Relaxed structures from a DFT study of interstitial N at the perfect screw dislocation in Si (Fd-3m)

They can include metastable forms and reference structures, such as a clean host or a free molecule. Learned potentials proposed many of the starting structures, and made any amorphous part.

The defect in the dipole's cell (NSi576, charge -1), relaxed in r2SCAN:
577
Lattice="20.3435 -18.8596 1.9249 19.8426 18.8596 -1.9245 0 0 15.3992" pbc="T T T"
Si 28.89 9.817 -0.981
Si 13.283 8.967 -0.679
Si 26.66 9.066 -0.73
Si 13.28 6.611 -0.614
Si 24.411 13.01 -0.579
Si 24.448 5.927 -0.506
Si 19.973 9.042 -0.483
Si 15.502 9.776 -0.543
Si 22.195 9.846 -0.526
Si 15.499 12.134 -0.518
Si 22.187 12.205 -0.485
Si 24.491 3.573 -0.352
Si 17.766 5.878 -0.445
Si 19.985 6.685 -0.431
Si 17.718 12.938 -0.446
Si 22.267 2.771 -0.268
Si 17.799 3.524 -0.3
Si 17.696 15.293 -0.326
Si 19.908 16.107 -0.304
Si 19.849 18.46 -0.069
Si 15.739 0.364 -0.017
Si 22.306 0.418 -0.024
Si 39.058 0.388 -0.017
Si 13.574 -0.453 0.052
Si 26.698 -0.378 0.116
Si 5.598 0.442 0.067
Si 29.135 2.672 0.249
Si 34.537 3.477 0.231
Si 32.293 2.673 0.318
Si 5.489 2.786 0.344
Si 24.644 -3.512 0.427
Si 13.506 -2.813 0.356
Si 11.32 -3.704 0.633
Si 26.861 -2.71 0.592
Si 28.834 0.393 0.573
Si 7.721 3.509 0.603
Si 11.307 -6.023 0.701
Si 7.712 5.883 0.702
Si 30.01 6.643 0.796
Si 29.142 -9.032 0.929
Si 29.139 -6.667 0.858
Si 30.009 9.006 0.887
Si 9.054 -6.686 1.027
Si 9.925 9.017 0.981
Si 9.927 6.653 1.056
Si 31.354 -5.897 1.199
Si 27.752 5.993 1.201
Si 12.161 9.761 1.202
Si 25.544 9.847 1.241
Si 31.34 -3.522 1.299
Si 25.543 12.212 1.295
Si 6.764 -2.664 1.366
Si 12.209 2.677 1.355
Si 14.412 5.846 1.358
Si 23.323 6.706 1.427
Si 16.625 9.004 1.398
Si 23.316 9.064 1.382
Si 18.845 9.809 1.441
Si 14.375 12.919 1.393
Si 4.544 -3.486 1.489
Si 33.572 -2.792 1.517
Si 14.429 3.487 1.505
Si 27.538 3.696 1.501
Si 21.104 5.904 1.503
Si 16.634 6.647 1.454
Si 18.835 12.165 1.474
Si 21.054 12.97 1.462
Si 10.289 -0.552 1.598
Si 21.136 3.548 1.645
Si 21.026 15.324 1.593
Si 18.923 2.737 1.659
Si 25.427 2.776 1.658
Si 33.455 -0.447 1.78
Si 2.197 0.418 1.887
Si 12.407 0.353 1.885
Si 18.993 0.385 1.926
Si 25.489 0.417 1.928
Si 35.683 0.365 1.872
Si 16.785 -0.432 1.966
Si 23.328 -0.393 1.968
Si 6.679 -0.339 2.015
Si 19.16 -16.118 2.135
Si 21.371 -15.306 2.174
Si 21.274 -3.546 2.227
Si 16.831 -2.787 2.19
Si 35.619 2.714 2.156
Si 21.349 -12.951 2.31
Si 16.888 -12.222 2.333
Si 19.085 -6.704 2.334
Si 14.619 -3.594 2.286
Si 23.483 -2.735 2.287
Si 30.946 3.4 2.261
Si 4.362 3.575 2.269
Si 14.674 -13.031 2.401
Si 23.567 -12.149 2.396
Si 16.875 -9.865 2.398
Si 23.564 -9.791 2.437
Si 19.095 -9.059 2.366
Si 14.627 -5.951 2.407
Si 21.302 -5.899 2.355
Si 25.786 -6.63 2.529
Si 10.155 -2.777 2.502
Si 12.404 -9.107 2.591
Si 25.783 -8.985 2.583
Si 12.412 -6.755 2.611
Si 28.029 -3.498 2.627
Si 31.111 5.758 2.622
Si 28.023 -5.864 2.727
Si 8.82 2.868 2.651
Si 8.713 0.561 2.923
Si 28.883 9.814 2.875
Si 7.933 -5.87 3.021
Si 28.749 0.54 3.014
Si 32.505 -6.747 3.119
Si 7.946 -3.501 3.142
Si 11.063 5.849 3.05
Si 11.068 3.482 3.188
Si 13.287 6.635 3.243
Si 26.645 6.719 3.176
Si 13.278 8.998 3.177
Si 26.649 9.074 3.152
Si 30.237 -2.766 3.252
Si 28.793 2.884 3.275
Si 15.504 9.783 3.307
Si 22.19 9.838 3.322
Si 15.494 12.141 3.33
Si 24.406 13 3.258
Si 34.702 -3.583 3.435
Si 17.757 5.869 3.404
Si 24.421 5.932 3.362
Si 19.976 6.677 3.417
Si 19.968 9.034 3.365
Si 22.184 12.196 3.361
Si 17.713 12.944 3.405
Si 36.916 -2.779 3.535
Si 3.393 -2.717 3.47
Si 15.569 2.698 3.488
Si 17.785 3.513 3.547
Si 17.688 15.302 3.525
Si 19.901 16.11 3.55
Si 22.186 2.764 3.63
Si 24.368 3.581 3.564
Si 36.867 -0.423 3.747
Si 3.242 -0.376 3.803
Si 26.723 -0.366 3.825
Si 15.609 0.354 3.84
Si 32.474 0.369 3.82
Si 39.076 0.387 3.805
Si 19.828 18.461 3.803
Si 13.384 -0.462 3.932
Si 20.092 -0.41 3.886
Si 5.409 0.437 3.886
Si 22.277 0.411 3.877
Si 22.495 -16.092 4.075
Si 18.005 -15.347 4.077
Si 17.943 -3.58 4.132
Si 20.153 -2.763 4.121
Si 34.462 3.469 4.135
Si 18.004 -12.992 4.24
Si 20.224 -12.185 4.243
Si 13.489 -2.808 4.204
Si 30.383 -0.566 4.223
Si 32.196 2.711 4.163
Si 5.477 2.796 4.194
Si 24.689 -12.931 4.324
Si 20.216 -9.828 4.294
Si 15.737 -9.107 4.338
Si 22.438 -9.024 4.347
Si 15.743 -6.746 4.318
Si 22.43 -6.666 4.305
Si 17.962 -5.936 4.253
Si 24.625 -3.502 4.276
Si 13.504 -12.298 4.368
Si 24.651 -5.861 4.411
Si 11.258 -3.534 4.447
Si 26.842 -2.692 4.418
Si 26.911 -12.151 4.505
Si 13.518 -9.934 4.461
Si 26.91 -9.797 4.524
Si 11.262 -5.91 4.537
Si 7.662 3.684 4.489
Si 7.673 6.003 4.568
Si 29.995 6.598 4.627
Si 29.145 -6.688 4.713
Si 30.008 8.973 4.726
Si 29.139 -9.046 4.778
Si 9.931 9.024 4.833
Si 9.047 -6.68 4.884
Si 9.925 6.666 4.902
Si 31.398 -6.023 5.032
Si 31.405 -3.705 5.109
Si 27.775 5.868 5.054
Si 12.16 9.777 5.08
Si 25.521 9.878 5.093
Si 6.773 -2.697 5.186
Si 12.226 2.649 5.236
Si 14.414 5.832 5.208
Si 16.627 9 5.247
Si 23.304 9.07 5.239
Si 25.526 12.23 5.15
Si 4.55 -3.503 5.326
Si 27.705 3.496 5.253
Si 16.636 6.64 5.307
Si 23.304 6.713 5.287
Si 18.849 9.806 5.291
Si 18.84 12.164 5.32
Si 14.379 12.919 5.252
Si 21.062 12.971 5.31
Si 33.588 -2.802 5.365
Si 8.696 0.53 5.444
Si 14.447 3.47 5.364
Si 21.087 5.908 5.36
Si 21.038 15.329 5.437
Si 18.885 2.735 5.523
Si 25.498 2.78 5.483
Si 21.082 3.554 5.525
Si 6.575 -0.373 5.719
Si 33.655 -0.439 5.65
Si 25.644 0.436 5.745
Si 35.823 0.363 5.73
Si 16.776 -0.439 5.773
Si 23.434 -0.383 5.814
Si 2.194 0.416 5.784
Si 18.963 0.382 5.759
Si 12.31 0.322 5.88
Si 19.149 -16.121 5.969
Si 21.366 -15.315 6.014
Si 16.819 -2.791 6.032
Si 35.644 2.706 6.003
Si 14.61 -3.604 6.13
Si 21.278 -3.539 6.081
Si 23.492 -2.726 6.145
Si 4.357 3.574 6.121
Si 21.352 -12.959 6.157
Si 16.867 -12.223 6.184
Si 23.571 -12.157 6.246
Si 16.867 -9.866 6.248
Si 19.089 -9.059 6.217
Si 19.084 -6.702 6.187
Si 14.622 -5.961 6.246
Si 21.303 -5.894 6.206
Si 14.645 -13.036 6.26
Si 23.563 -9.801 6.285
Si 31.082 3.461 6.3
Si 12.394 -9.117 6.406
Si 25.79 -9.019 6.426
Si 12.401 -6.754 6.409
Si 25.783 -6.658 6.372
Si 28.004 -3.514 6.447
Si 8.828 2.753 6.355
Si 10.165 -2.885 6.493
Si 31.121 5.828 6.496
Si 28.009 -5.877 6.569
Si 30.376 -0.594 6.703
Si 28.887 9.799 6.71
Si 10.272 -0.58 6.774
Si 7.916 -5.867 6.877
Si 11.045 5.845 6.893
Si 32.501 -6.728 7.018
Si 7.917 -3.501 7.019
Si 30.256 -2.899 6.963
Si 11.034 3.477 7.009
Si 26.638 6.731 6.969
Si 13.285 8.965 7.021
Si 26.648 9.077 6.968
Si 28.909 2.752 7.111
Si 13.282 6.609 7.086
Si 24.408 13.015 7.121
Si 24.427 5.93 7.203
Si 19.972 9.041 7.223
Si 15.504 9.774 7.155
Si 22.193 9.845 7.182
Si 15.502 12.132 7.179
Si 22.186 12.205 7.218
Si 34.702 -3.585 7.289
Si 3.413 -2.718 7.311
Si 17.767 5.877 7.263
Si 19.985 6.683 7.282
Si 17.72 12.936 7.253
Si 36.915 -2.779 7.396
Si 15.59 2.706 7.362
Si 17.8 3.523 7.428
Si 24.408 3.578 7.391
Si 17.699 15.291 7.371
Si 19.912 16.106 7.393
Si 32.416 0.319 7.542
Si 22.211 2.768 7.466
Si 36.868 -0.429 7.648
Si 19.854 18.458 7.626
Si 3.372 -0.374 7.658
Si 20.073 -0.405 7.717
Si 15.741 0.363 7.689
Si 22.274 0.414 7.687
Si 39.06 0.388 7.68
Si 13.575 -0.455 7.754
Si 26.664 -0.375 7.764
Si 5.598 0.442 7.765
Si 22.487 -16.089 7.928
Si 18.02 -15.34 7.922
Si 17.938 -3.569 7.979
Si 20.148 -2.757 7.968
Si 28.788 0.529 8.013
Si 5.49 2.787 8.039
Si 34.531 3.474 7.997
Si 18.006 -12.987 8.081
Si 20.226 -12.182 8.086
Si 20.219 -9.826 8.139
Si 17.959 -5.926 8.102
Si 24.641 -3.509 8.122
Si 13.505 -2.815 8.055
Si 32.312 2.66 8.073
Si 24.691 -12.93 8.182
Si 13.512 -12.248 8.229
Si 15.742 -9.091 8.189
Si 22.44 -9.022 8.193
Si 15.74 -6.732 8.169
Si 22.434 -6.665 8.153
Si 13.515 -9.882 8.311
Si 24.657 -5.866 8.256
Si 11.319 -3.709 8.331
Si 26.862 -2.701 8.277
Si 7.722 3.508 8.299
Si 26.906 -12.131 8.402
Si 26.909 -9.78 8.401
Si 11.305 -6.029 8.396
Si 7.713 5.883 8.401
Si 30.019 6.668 8.496
Si 29.145 -9.038 8.63
Si 29.145 -6.675 8.559
Si 30.022 9.027 8.587
Si 9.054 -6.698 8.721
Si 9.926 9.015 8.682
Si 9.927 6.651 8.756
Si 31.36 -5.906 8.901
Si 27.754 3.697 8.949
Si 27.769 6.014 8.868
Si 12.162 9.759 8.903
Si 25.544 9.858 8.941
Si 31.35 -3.533 9.003
Si 25.543 12.22 8.995
Si 6.763 -2.663 9.063
Si 12.206 2.677 9.057
Si 14.411 5.845 9.06
Si 23.334 6.704 9.146
Si 16.624 9.005 9.1
Si 23.321 9.064 9.091
Si 18.844 9.81 9.144
Si 14.38 12.911 9.093
Si 4.542 -3.483 9.189
Si 33.583 -2.803 9.22
Si 14.424 3.487 9.211
Si 21.114 5.904 9.217
Si 16.632 6.648 9.158
Si 18.835 12.166 9.176
Si 21.053 12.972 9.164
Si 10.288 -0.552 9.295
Si 25.582 2.804 9.295
Si 21.026 15.326 9.293
Si 18.944 2.74 9.392
Si 21.166 3.549 9.401
Si 33.48 -0.458 9.491
Si 2.2 0.418 9.584
Si 12.406 0.352 9.585
Si 19 0.388 9.642
Si 25.511 0.443 9.6
Si 35.705 0.36 9.579
Si 16.791 -0.428 9.674
Si 23.346 -0.377 9.661
Si 6.677 -0.338 9.713
Si 19.155 -16.118 9.82
Si 21.368 -15.305 9.864
Si 21.281 -3.537 9.925
Si 16.835 -2.783 9.893
Si 35.676 2.711 9.872
Si 21.349 -12.95 10.005
Si 16.882 -12.219 10.032
Si 19.088 -6.699 10.033
Si 14.622 -3.589 9.986
Si 23.491 -2.721 9.982
Si 4.366 3.576 9.963
Si 14.66 -13.024 10.104
Si 23.567 -12.147 10.093
Si 16.875 -9.861 10.096
Si 23.566 -9.789 10.134
Si 19.096 -9.056 10.064
Si 14.631 -5.944 10.106
Si 21.306 -5.892 10.053
Si 31.201 3.491 10.118
Si 25.79 -6.626 10.226
Si 10.156 -2.776 10.198
Si 12.414 -9.093 10.287
Si 25.785 -8.982 10.281
Si 12.417 -6.744 10.308
Si 28.041 -3.493 10.314
Si 8.815 2.867 10.35
Si 31.168 5.857 10.34
Si 28.028 -5.862 10.421
Si 28.813 0.581 10.53
Si 8.712 0.56 10.622
Si 28.898 9.844 10.569
Si 7.934 -5.867 10.714
Si 28.978 2.895 10.731
Si 32.508 -6.751 10.822
Si 7.946 -3.499 10.837
Si 11.06 5.848 10.751
Si 26.67 9.089 10.84
Si 30.248 -2.757 10.947
Si 11.061 3.482 10.888
Si 13.284 6.635 10.943
Si 26.684 6.737 10.858
Si 13.276 8.997 10.879
Si 15.502 9.783 11.008
Si 22.191 9.842 11.024
Si 15.494 12.14 11.033
Si 24.408 13 10.961
Si 34.713 -3.594 11.135
Si 17.759 5.872 11.107
Si 24.475 5.931 11.067
Si 19.979 6.68 11.122
Si 19.97 9.036 11.067
Si 22.185 12.199 11.063
Si 17.713 12.944 11.107
Si 36.925 -2.784 11.235
Si 3.393 -2.716 11.171
Si 15.567 2.7 11.192
Si 17.689 15.301 11.229
Si 22.349 2.78 11.347
Si 17.782 3.515 11.256
Si 24.607 3.58 11.293
Si 19.902 16.11 11.251
Si 3.242 -0.375 11.503
Si 36.884 -0.43 11.451
Si 26.788 -0.323 11.468
Si 15.61 0.358 11.543
Si 32.499 0.356 11.531
Si 39.09 0.385 11.505
Si 19.831 18.461 11.507
Si 13.384 -0.458 11.633
Si 20.132 -0.39 11.593
Si 5.408 0.438 11.585
Si 22.333 0.426 11.588
Si 22.501 -16.091 11.764
Si 18.047 -15.342 11.779
Si 17.961 -3.561 11.832
Si 20.175 -2.745 11.823
Si 18.015 -12.985 11.934
Si 20.233 -12.177 11.94
Si 13.493 -2.802 11.904
Si 30.373 -0.53 11.867
Si 32.369 2.705 11.939
Si 5.473 2.796 11.893
Si 34.576 3.506 11.851
Si 24.69 -12.93 12.021
Si 20.224 -9.819 11.991
Si 15.763 -9.077 12.038
Si 22.445 -9.014 12.045
Si 15.76 -6.721 12.018
Si 22.441 -6.654 12.003
Si 17.978 -5.917 11.952
Si 24.644 -3.48 11.967
Si 13.552 -12.234 12.08
Si 24.663 -5.844 12.108
Si 11.26 -3.524 12.146
Si 26.864 -2.657 12.093
Si 26.912 -12.149 12.203
Si 13.545 -9.881 12.165
Si 26.911 -9.794 12.222
Si 11.268 -5.897 12.234
Si 7.658 3.685 12.188
Si 7.671 6.004 12.267
Si 30.056 6.706 12.338
Si 29.145 -6.682 12.411
Si 30.036 9.053 12.428
Si 29.139 -9.041 12.476
Si 9.928 9.027 12.533
Si 9.052 -6.658 12.58
Si 9.922 6.668 12.601
Si 31.397 -6.016 12.73
Si 27.852 5.935 12.726
Si 31.408 -3.696 12.807
Si 28.15 3.59 12.849
Si 12.156 9.78 12.779
Si 25.534 9.87 12.791
Si 6.773 -2.696 12.884
Si 12.217 2.648 12.933
Si 14.41 5.832 12.906
Si 16.625 9.003 12.948
Si 23.314 9.069 12.933
Si 25.532 12.225 12.85
Si 4.55 -3.502 13.027
Si 16.632 6.643 13.006
Si 23.326 6.712 12.98
Si 18.847 9.809 12.99
Si 18.84 12.167 13.021
Si 14.377 12.918 12.954
Si 21.061 12.975 13.01
Si 33.599 -2.812 13.061
Si 8.694 0.531 13.144
Si 14.435 3.47 13.061
Si 21.107 5.908 13.054
Si 21.037 15.331 13.139
Si 18.922 2.74 13.207
Si 25.852 2.811 13.243
Si 21.138 3.553 13.199
Si 33.672 -0.457 13.355
Si 6.573 -0.372 13.418
Si 35.837 0.364 13.425
Si 16.788 -0.43 13.47
Si 23.523 -0.347 13.517
Si 2.196 0.417 13.487
Si 18.98 0.389 13.455
Si 25.776 0.459 13.454
Si 12.305 0.323 13.579
Si 19.187 -16.122 13.666
Si 21.393 -15.312 13.71
Si 16.831 -2.779 13.731
Si 35.723 2.712 13.706
Si 14.621 -3.587 13.829
Si 21.306 -3.516 13.78
Si 23.527 -2.699 13.844
Si 4.36 3.575 13.824
Si 21.359 -12.956 13.854
Si 16.901 -12.202 13.884
Si 23.576 -12.153 13.944
Si 16.887 -9.845 13.949
Si 19.107 -9.042 13.917
Si 19.1 -6.685 13.886
Si 14.638 -5.939 13.947
Si 21.32 -5.876 13.905
Si 31.149 3.553 13.867
Si 14.684 -13 13.965
Si 23.567 -9.796 13.984
N 29.424 3.112 13.973
Si 12.423 -9.069 14.11
Si 25.793 -9.014 14.125
Si 12.416 -6.718 14.11
Si 25.786 -6.651 14.07
Si 28.006 -3.491 14.142
Si 8.824 2.754 14.056
Si 10.165 -2.884 14.194
Si 31.187 5.9 14.187
Si 28.009 -5.86 14.264
Si 30.351 -0.564 14.422
Si 10.269 -0.579 14.476
Si 7.917 -5.861 14.578
Si 11.043 5.846 14.592
Si 32.497 -6.724 14.717
Si 7.916 -3.497 14.719
Si 30.258 -2.876 14.651
Si 11.03 3.477 14.709
Si 26.667 6.714 14.67
Si 34.7 -3.587 14.994
Si 3.413 -2.718 15.013
Si 15.588 2.707 15.046
Si 36.912 -2.779 15.098
Si 32.412 0.331 15.209
Si 3.372 -0.374 15.362
Si 20.096 -0.398 15.408
Si 36.865 -0.428 15.351
Si 22.491 -16.089 15.634
Si 18.077 -15.335 15.619
Si 17.949 -3.559 15.677
Si 20.162 -2.749 15.665
Si 18.024 -12.983 15.784
Si 20.238 -12.178 15.787
Si 20.225 -9.823 15.841
Si 17.971 -5.914 15.801
Si 24.691 -12.929 15.883
Si 13.564 -12.202 15.932
Si 15.763 -9.07 15.89
Si 22.443 -9.021 15.893
Si 15.753 -6.716 15.869
Si 22.435 -6.665 15.854
Si 13.538 -9.846 16.013
Si 24.656 -5.867 15.956
Si 26.906 -12.129 16.102
Si 26.908 -9.778 16.101
